Relaxed structures: P63/mmc MoTe2(0001) on R-3m Sb2Te3(0001)

4 cells of MoTe2(0001) on 3 of Sb2Te3(0001), with [2-1-10] along [10-10]; the film is strained by +4.6% and +4.6% in the plane and −3.0% along its normal. The learned potential PET-MAD placed the film on the substrate, for up to three pairs of terminations. DFT then relaxed up to 6 Å on each side of the interface, with the rest of the substrate held and the rest of the film rigid, and the same atoms of each slab alone.

The interface (16 Mo, 18 Sb and 59 Te atoms), relaxed in r2SCAN+rVV10:
93
Lattice="0 7.4168 0 -6.4231 -3.7084 0 0 0 69.12" pbc="T T F"
Te -4.277 0 6.705
Te -6.418 3.709 6.705
Te -2.136 3.709 6.705
Sb -4.278 -2.469 8.397
Sb -6.419 1.239 8.397
Sb -2.137 1.239 8.397
Te -6.421 -1.234 10.369
Te -2.139 -1.234 10.369
Te -4.28 2.474 10.369
Sb -4.282 0 12.336
Sb 0 0 12.336
Sb -2.141 3.708 12.336
Te -4.282 -2.472 14.038
Te -2.141 1.236 14.038
Te 0 4.944 14.038
Te -2.141 -1.236 17.067
Te -4.282 2.472 17.067
Te 0 2.472 17.067
Sb -4.282 0 18.768
Sb 0 0 18.768
Sb -2.141 3.708 18.768
Te -4.282 -2.472 20.741
Te -2.141 1.236 20.741
Te 0 4.944 20.741
Sb -2.141 -1.236 22.715
Sb -4.282 2.472 22.715
Sb 0 2.472 22.715
Te -4.282 0 24.416
Te 0 0 24.416
Te -2.141 3.708 24.416
Te -4.282 -2.472 27.445
Te -2.141 1.236 27.445
Te 0 4.944 27.445
Sb -2.141 -1.236 29.146
Sb -4.282 2.472 29.146
Sb 0 2.472 29.146
Te -4.267 -0.009 31.117
Te -0.001 0.018 31.114
Te -2.154 3.701 31.123
Sb -2.143 1.239 33.096
Sb -4.282 4.941 33.097
Sb 0.001 4.947 33.074
Te -4.309 2.456 34.793
Te -0.003 2.52 34.777
Te -2.107 6.151 34.781
Te -6.191 1.46 38.349
Te -6.179 -2.27 38.373
Te -2.992 -0.374 38.368
Te -2.958 3.328 38.357
Mo -5.127 -0.394 40.099
Mo -1.902 1.467 40.1
Mo -5.104 3.304 40.098
Mo -1.905 5.184 40.096
Te -6.182 -2.256 41.837
Te -2.982 -0.384 41.836
Te -6.189 1.462 41.837
Te -2.965 3.324 41.837
Te -5.114 -0.389 45.285
Te -1.903 1.465 45.285
Te -5.114 3.32 45.285
Te -1.903 5.174 45.285
Mo -6.184 -2.245 47.031
Mo -2.972 -0.391 47.031
Mo -6.184 1.463 47.031
Mo -2.972 3.318 47.031
Te -5.115 -0.393 48.778
Te -1.904 1.461 48.778
Te -5.115 3.315 48.778
Te -1.904 5.169 48.778
Te -6.185 -2.245 52.192
Te -2.973 -0.391 52.192
Te -6.185 1.463 52.192
Te -2.973 3.317 52.192
Mo -5.116 -0.391 53.938
Mo -1.905 1.463 53.938
Mo -5.116 3.317 53.938
Mo -1.905 5.171 53.938
Te -6.185 -2.247 55.682
Te -2.973 -0.393 55.682
Te -6.185 1.461 55.682
Te -2.973 3.315 55.682
Te -5.115 -0.383 59.036
Te -1.903 1.471 59.036
Te -5.115 3.325 59.036
Te -1.903 5.179 59.036
Mo -6.186 -2.239 60.775
Mo -2.974 -0.385 60.775
Mo -6.186 1.47 60.775
Mo -2.974 3.324 60.775
Te -5.115 -0.389 62.517
Te -1.903 1.465 62.517
Te -5.115 3.32 62.517
Te -1.903 5.174 62.517

The strained slab of P63/mmc MoTe2(0001) alone (16 Mo and 32 Te atoms), relaxed in r2SCAN+rVV10:
48
Lattice="0 7.4168 0 -6.4231 -3.7084 0 0 0 38.4" pbc="T T F"
Te -6.179 -2.239 7.165
Te -2.968 -0.385 7.165
Te -6.179 1.469 7.165
Te -2.968 3.324 7.165
Mo -5.111 -0.383 8.906
Mo -1.899 1.472 8.906
Mo -5.111 3.326 8.906
Mo -1.899 5.18 8.906
Te -6.179 -2.237 10.645
Te -2.967 -0.383 10.645
Te -6.179 1.472 10.645
Te -2.967 3.326 10.645
Te -5.114 -0.381 14.004
Te -1.903 1.474 14.004
Te -5.114 3.328 14.004
Te -1.903 5.182 14.004
Mo -6.184 -2.237 15.75
Mo -2.972 -0.382 15.75
Mo -6.184 1.472 15.75
Mo -2.972 3.326 15.75
Te -5.115 -0.385 17.497
Te -1.903 1.469 17.497
Te -5.115 3.323 17.497
Te -1.903 5.178 17.497
Te -6.185 -2.237 20.91
Te -2.973 -0.383 20.91
Te -6.185 1.471 20.91
Te -2.973 3.325 20.91
Mo -5.116 -0.383 22.657
Mo -1.905 1.471 22.657
Mo -5.116 3.325 22.657
Mo -1.905 5.18 22.657
Te -6.185 -2.239 24.401
Te -2.973 -0.385 24.401
Te -6.185 1.469 24.401
Te -2.973 3.323 24.401
Te -5.115 -0.375 27.754
Te -1.903 1.479 27.754
Te -5.115 3.333 27.754
Te -1.903 5.187 27.754
Mo -6.185 -2.231 29.493
Mo -2.974 -0.376 29.493
Mo -6.185 1.478 29.493
Mo -2.974 3.332 29.493
Te -5.115 -0.381 31.235
Te -1.903 1.474 31.235
Te -5.115 3.328 31.235
Te -1.903 5.182 31.235
